Relaxed structures from a DFT study of Si on Ga's site next to interstitial H in Ga2O3 (C2/m); at a 4-fold site of Ga

They can include metastable forms, forms that only their symmetry keeps from distorting, and reference structures, such as a clean host or a free molecule. Many lattices were held, and may come from another functional. Learned potentials proposed many of the starting structures, and made any amorphous part.

A supercell with the defect (31 Ga, 1 H, 48 O and 1 Si atoms), relaxed in r2SCAN:
81
Lattice="-7.5171 -1.5199 5.6388 -6.1283 7.5996 -0.0022 -4.7395 -7.5996 -5.6432" pbc="T T T"
O -8.822 -3.028 -5.286
Ga -6.911 -6.068 -4.635
Ga -6.945 -3.044 -4.587
O -5.01 -6.07 -4.275
O -11.16 -1.526 -4.293
Ga -4.018 -4.555 -3.967
Ga -10.163 -3.046 -3.985
Ga -10.166 -0.003 -3.986
O -7.267 -7.598 -3.48
O -7.316 -4.574 -3.446
O -7.292 -1.517 -3.421
O -9.747 -6.134 -2.204
O -9.714 -3.057 -2.201
O -3.764 -1.511 -2.194
O -9.692 -0.011 -2.208
O -9.684 3.051 -2.196
Ga -6.83 -4.573 -1.676
Ga -12.966 -0.026 -1.686
Ga -6.829 1.616 -1.663
Ga -12.935 -3.102 -1.649
Ga -6.81 -1.494 -1.647
O -11.972 -4.653 -1.374
O -11.964 -1.55 -1.395
O -5.869 0.064 -1.358
O -11.961 1.5 -1.399
O -5.869 3.169 -1.385
O -5.86 -3.048 -1.342
Ga -10.063 -4.593 -1.058
Ga -3.95 0.029 -1.052
Ga -10.088 -7.647 -1.044
Ga -3.946 -3.042 -1.022
Ga -10.056 -1.527 -1.046
Ga -10.053 1.516 -1.049
O -8.182 -4.572 -0.39
O -14.287 0.002 -0.366
O -1.94 0.096 -0.449
O -8.168 1.53 -0.355
O -14.264 -3.048 -0.335
O -8.161 -1.529 -0.333
O -8.181 4.538 -0.301
O -10.246 -6.117 0.322
O -4.082 1.519 0.336
O -10.225 -3.033 0.372
O -16.32 -1.504 0.369
O -4.069 -1.486 0.362
O -10.204 -0.017 0.357
O -10.235 3.033 0.356
Ga -8.329 -3.046 1.029
Ga -8.304 0.014 1.035
Ga -14.448 1.505 1.007
Ga -14.456 -1.504 1.069
Ga -8.331 3.031 1.051
Ga -8.336 6.042 1.073
O -12.553 -1.5 1.35
O -12.539 1.526 1.348
O -12.556 -4.575 1.365
O -6.42 -3.025 1.392
O -6.402 -0.001 1.363
O -6.412 3.029 1.379
Ga -11.594 -3.037 1.646
Ga -11.551 0.013 1.648
Ga -5.411 -1.512 1.678
Ga -5.408 1.514 1.65
Ga -11.561 3.045 1.668
O -8.66 -4.588 2.14
O -14.823 0.022 2.203
O -8.685 1.505 2.204
O -8.697 4.535 2.232
O -8.579 -1.465 2.28
O -11.114 0.027 3.428
O -11.064 3.06 3.433
O -10.982 6.099 3.424
H -9.2 -2.949 3.693
Si -8.295 -1.709 3.937
Ga -8.225 1.395 3.976
Ga -14.407 3.215 3.951
O -7.358 -0.26 4.209
O -13.239 4.726 4.281
Ga -11.469 1.554 4.585
Ga -11.364 4.585 4.591
O -9.555 1.52 5.279

A supercell with the defect (31 Ga, 1 H, 48 O and 1 Si atoms), relaxed in HSE06:
81
Lattice="-7.5171 -1.5199 5.6388 -6.1283 7.5996 -0.0022 -4.7395 -7.5996 -5.6432" pbc="T T T"
O -8.82 -3.031 -5.275
Ga -6.906 -6.069 -4.637
Ga -6.941 -3.044 -4.586
O -5.004 -6.07 -4.278
O -11.155 -1.528 -4.296
Ga -4.024 -4.554 -3.971
Ga -10.168 -3.048 -3.987
Ga -10.173 -0.004 -3.991
O -7.242 -7.6 -3.477
O -7.29 -4.573 -3.446
O -7.27 -1.517 -3.42
O -9.772 -6.137 -2.205
O -9.738 -3.059 -2.202
O -3.776 -1.509 -2.191
O -9.716 -0.012 -2.211
O -9.707 3.052 -2.199
Ga -6.825 -4.572 -1.675
Ga -12.957 -0.025 -1.683
Ga -6.823 1.614 -1.661
Ga -12.93 -3.102 -1.644
Ga -6.806 -1.494 -1.646
O -11.978 -4.654 -1.367
O -11.969 -1.551 -1.388
O -5.874 0.062 -1.355
O -11.965 1.502 -1.396
O -5.875 3.167 -1.38
O -5.865 -3.047 -1.339
Ga -10.067 -4.596 -1.059
Ga -3.954 0.029 -1.051
Ga -10.056 1.516 -1.053
Ga -10.085 -7.648 -1.043
Ga -3.948 -3.042 -1.023
Ga -10.059 -1.529 -1.047
O -1.943 0.101 -0.458
O -8.184 -4.573 -0.402
O -14.285 0.003 -0.375
O -8.171 1.531 -0.365
O -14.269 -3.05 -0.346
O -8.164 -1.529 -0.341
O -8.184 4.54 -0.307
O -10.242 -6.116 0.332
O -4.081 1.516 0.346
O -10.222 -3.033 0.385
O -16.316 -1.501 0.378
O -4.066 -1.486 0.373
O -10.203 -0.017 0.365
O -10.232 3.036 0.364
Ga -8.326 -3.045 1.029
Ga -8.302 0.015 1.036
Ga -14.441 1.507 1.009
Ga -14.452 -1.504 1.072
Ga -8.327 3.031 1.05
Ga -8.335 6.037 1.082
O -12.548 -1.502 1.347
O -12.531 1.526 1.341
O -12.549 -4.572 1.363
O -6.414 -3.024 1.386
O -6.398 -0.001 1.357
O -6.406 3.028 1.375
Ga -11.556 0.011 1.646
Ga -5.416 1.513 1.649
Ga -11.596 -3.037 1.65
Ga -5.417 -1.511 1.675
Ga -11.566 3.046 1.664
O -8.631 -4.585 2.14
O -14.796 0.023 2.205
O -8.663 1.505 2.203
O -8.673 4.532 2.237
O -8.562 -1.464 2.278
O -11.14 0.028 3.427
O -11.089 3.061 3.431
O -11.007 6.099 3.422
H -9.207 -2.943 3.684
Si -8.295 -1.706 3.936
Ga -8.224 1.395 3.976
Ga -14.404 3.216 3.952
O -7.364 -0.256 4.212
O -13.245 4.726 4.288
Ga -11.474 1.555 4.584
Ga -11.369 4.586 4.588
O -9.558 1.519 5.269

A supercell with the defect (31 Ga, 1 H, 48 O and 1 Si atoms), relaxed in PBEsol:
81
Lattice="-7.5171 -1.5199 5.6388 -6.1283 7.5996 -0.0022 -4.7395 -7.5996 -5.6432" pbc="T T T"
O -8.821 -3.03 -5.286
Ga -6.909 -6.067 -4.63
Ga -6.942 -3.044 -4.584
O -5.007 -6.07 -4.273
O -11.157 -1.525 -4.293
Ga -4.017 -4.555 -3.966
Ga -10.163 -3.046 -3.985
Ga -10.166 -0.003 -3.985
O -7.274 -7.598 -3.478
O -7.322 -4.573 -3.446
O -7.296 -1.518 -3.422
O -9.742 -6.133 -2.203
O -9.709 -3.057 -2.202
O -3.761 -1.51 -2.193
O -9.687 -0.01 -2.208
O -9.678 3.052 -2.195
Ga -6.83 -4.572 -1.677
Ga -12.934 -3.101 -1.651
Ga -12.965 -0.026 -1.686
Ga -6.828 1.615 -1.665
Ga -6.809 -1.494 -1.65
O -11.974 -4.652 -1.376
O -11.965 -1.55 -1.396
O -5.872 0.064 -1.359
O -11.964 1.501 -1.4
O -5.87 3.166 -1.386
O -5.862 -3.048 -1.342
Ga -10.065 -4.591 -1.06
Ga -3.955 0.029 -1.05
Ga -10.056 1.516 -1.052
Ga -10.087 -7.646 -1.045
Ga -3.947 -3.043 -1.023
Ga -10.056 -1.527 -1.049
O -8.181 -4.571 -0.39
O -14.285 0.002 -0.365
O -1.944 0.093 -0.439
O -8.167 1.531 -0.355
O -14.262 -3.047 -0.334
O -8.16 -1.529 -0.335
O -8.18 4.539 -0.299
O -10.246 -6.116 0.321
O -4.084 1.52 0.336
O -10.226 -3.034 0.371
O -16.32 -1.503 0.369
O -4.071 -1.487 0.361
O -10.204 -0.016 0.355
O -10.235 3.033 0.355
Ga -8.327 -3.046 1.029
Ga -8.301 0.016 1.033
Ga -14.444 1.505 1.009
Ga -14.454 -1.504 1.073
Ga -8.329 3.032 1.054
Ga -8.335 6.043 1.077
O -12.55 -1.499 1.349
O -12.535 1.526 1.35
O -12.552 -4.575 1.365
O -6.417 -3.025 1.394
O -6.399 -0.001 1.363
O -6.409 3.03 1.379
Ga -11.595 -3.037 1.647
Ga -5.411 -1.512 1.68
Ga -11.549 0.012 1.65
Ga -5.41 1.515 1.652
Ga -11.561 3.046 1.669
O -8.664 -4.588 2.139
O -14.829 0.023 2.204
O -8.689 1.505 2.202
O -8.704 4.536 2.232
O -8.584 -1.465 2.271
O -11.106 0.025 3.43
O -11.056 3.058 3.433
O -10.976 6.1 3.425
H -9.228 -2.953 3.683
Si -8.296 -1.707 3.936
Ga -14.405 3.212 3.95
Ga -8.227 1.397 3.974
O -7.359 -0.254 4.209
O -13.237 4.719 4.282
Ga -11.47 1.553 4.584
Ga -11.362 4.584 4.588
O -9.554 1.52 5.28

A supercell with the defect (31 Ga, 1 H, 48 O and 1 Si atoms), relaxed in RPBE:
81
Lattice="-7.5171 -1.5199 5.6388 -6.1283 7.5996 -0.0022 -4.7395 -7.5996 -5.6432" pbc="T T T"
O -8.83 -3.026 -5.3
Ga -6.917 -6.065 -4.621
Ga -6.954 -3.044 -4.574
O -5.015 -6.068 -4.256
O -11.164 -1.524 -4.286
Ga -4.007 -4.555 -3.961
Ga -10.157 -3.044 -3.985
Ga -10.161 -0.002 -3.982
O -7.32 -7.594 -3.476
O -7.376 -4.574 -3.437
O -7.344 -1.518 -3.413
O -9.688 -6.133 -2.211
O -9.659 -3.055 -2.21
O -3.731 -1.512 -2.207
O -9.636 -0.01 -2.215
O -9.629 3.051 -2.199
Ga -6.836 -4.574 -1.678
Ga -12.939 -3.104 -1.657
Ga -12.976 -0.028 -1.689
Ga -6.835 1.619 -1.667
Ga -6.814 -1.492 -1.649
O -11.965 -4.656 -1.392
O -5.857 -3.049 -1.351
O -11.957 -1.551 -1.415
O -5.865 0.068 -1.371
O -11.957 1.498 -1.412
O -5.858 3.168 -1.4
Ga -10.086 -7.646 -1.055
Ga -10.054 -4.59 -1.07
Ga -10.047 -1.527 -1.059
Ga -3.943 0.028 -1.064
Ga -10.047 1.515 -1.058
Ga -3.938 -3.044 -1.032
O -8.172 -4.57 -0.374
O -14.279 0.002 -0.353
O -1.929 0.09 -0.431
O -14.248 -3.046 -0.321
O -8.152 -1.528 -0.32
O -8.157 1.531 -0.342
O -8.17 4.536 -0.292
O -10.26 -6.118 0.306
O -4.081 -1.487 0.347
O -10.214 -0.017 0.344
O -4.09 1.522 0.321
O -10.245 3.031 0.344
O -10.237 -3.034 0.356
O -16.328 -1.506 0.359
Ga -8.34 -3.047 1.042
Ga -8.31 0.016 1.043
Ga -14.458 1.506 1.016
Ga -14.466 -1.503 1.082
Ga -8.339 3.032 1.064
Ga -8.343 6.049 1.075
O -12.563 -4.58 1.377
O -6.427 -3.026 1.409
O -12.56 -1.496 1.357
O -6.405 0.002 1.38
O -12.547 1.527 1.365
O -6.416 3.031 1.39
Ga -11.596 -3.038 1.639
Ga -5.406 -1.513 1.683
Ga -11.545 0.014 1.65
Ga -5.399 1.517 1.652
Ga -11.556 3.046 1.672
O -8.725 -4.59 2.148
O -14.881 0.024 2.211
O -8.738 1.505 2.211
O -8.75 4.539 2.234
O -8.625 -1.463 2.287
O -11.054 0.024 3.42
O -11.005 3.056 3.426
O -10.928 6.101 3.418
H -9.212 -2.949 3.704
Si -8.298 -1.715 3.939
Ga -14.406 3.212 3.949
Ga -8.23 1.39 3.974
O -7.351 -0.264 4.202
O -13.226 4.723 4.266
Ga -11.458 1.552 4.575
Ga -11.349 4.584 4.581
O -9.543 1.522 5.292
